Relaxed point defects in Dy2O3 (C2/m)

Each is one defect in a periodic cell, named by the atoms that it adds and removes. Nearby atoms may have rearranged, and its site needn't be the most stable one. Unless it was free, the lattice is the bulk crystal's, which may come from another functional.

One interstitial Cu atom (CuDy30O45, net moment 1 μB), relaxed in r2SCAN with the lattice free:
76
Lattice="-1.5509 0.0226 8.4844 6.9904 8.7105 -0.0031 -3.1346 17.4925 17.0093" pbc="T T T"
O 6.048 8.732 2.821
O 3.469 6.936 3.144
Dy 0.982 3.474 4.105
Dy 4.268 8.698 4.277
O 2.057 5.108 5.076
O 2.07 8.689 5.186
O -0.711 3.648 5.508
O 4.193 6.921 6.043
O 4.124 10.516 6.083
Cu 1.056 7.472 6.517
Dy -0.709 1.817 6.776
Dy -0.866 5.327 6.92
Dy 2.912 5.322 7.202
Dy 3.194 8.746 7.35
Dy 2.994 12.214 7.328
O 0.918 8.773 8.105
O 0.906 5.134 8.234
O 5.403 8.759 8.391
O 5.334 12.238 8.39
O 5.392 15.688 8.489
O 2.907 13.99 8.726
O 3.003 6.966 8.776
O 2.941 10.469 8.775
Dy 0.922 6.984 9.531
Dy 0.854 10.474 9.631
Dy 4.782 10.475 9.944
Dy 4.694 13.913 9.997
Dy 4.572 17.433 10.194
O -0.18 5.151 10.819
O -0.225 8.667 10.784
O -0.225 12.265 10.876
O 4.454 12.168 11.326
O 4.58 15.586 11.408
O 4.677 19.206 11.472
O 1.865 10.487 11.692
O 1.94 14.019 11.69
Dy -0.309 6.926 12.444
Dy -0.436 13.991 12.64
Dy -0.363 10.494 12.663
Dy 2.695 12.24 12.802
Dy 2.855 15.728 12.79
Dy 2.956 19.218 12.815
O 0.428 12.253 13.75
O -0.041 15.76 13.97
O -2.219 7.155 14.056
O -2.2 13.876 14.06
O -2.148 10.471 14.155
O 2.377 17.518 14.418
O 2.473 14.105 14.544
O 2.496 20.858 14.475
Dy -2.245 15.702 15.289
Dy -2.446 12.243 15.488
Dy -2.667 8.855 15.58
Dy 1.284 19.274 15.736
Dy 1.325 15.733 15.777
O -0.611 12.242 16.699
O -0.651 15.793 16.81
O -0.685 19.239 16.822
O -2.996 14.016 17.023
O -3.109 10.536 17.053
O 1.454 17.52 17.117
O 1.437 20.992 17.128
Dy -0.682 13.977 18.136
Dy -0.549 17.5 18.208
Dy -0.541 20.971 18.203
Dy 3.243 24.477 18.484
Dy 3.047 21.005 18.641
O -1.687 15.871 19.48
O -1.697 19.231 19.508
O 0.881 17.503 19.949
O 3.024 22.823 19.899
O 0.85 20.942 19.963
Dy -2.177 17.511 21.152
Dy 1.227 22.7 21.309
O -3.889 17.519 22.502
O -1.681 19.268 22.473
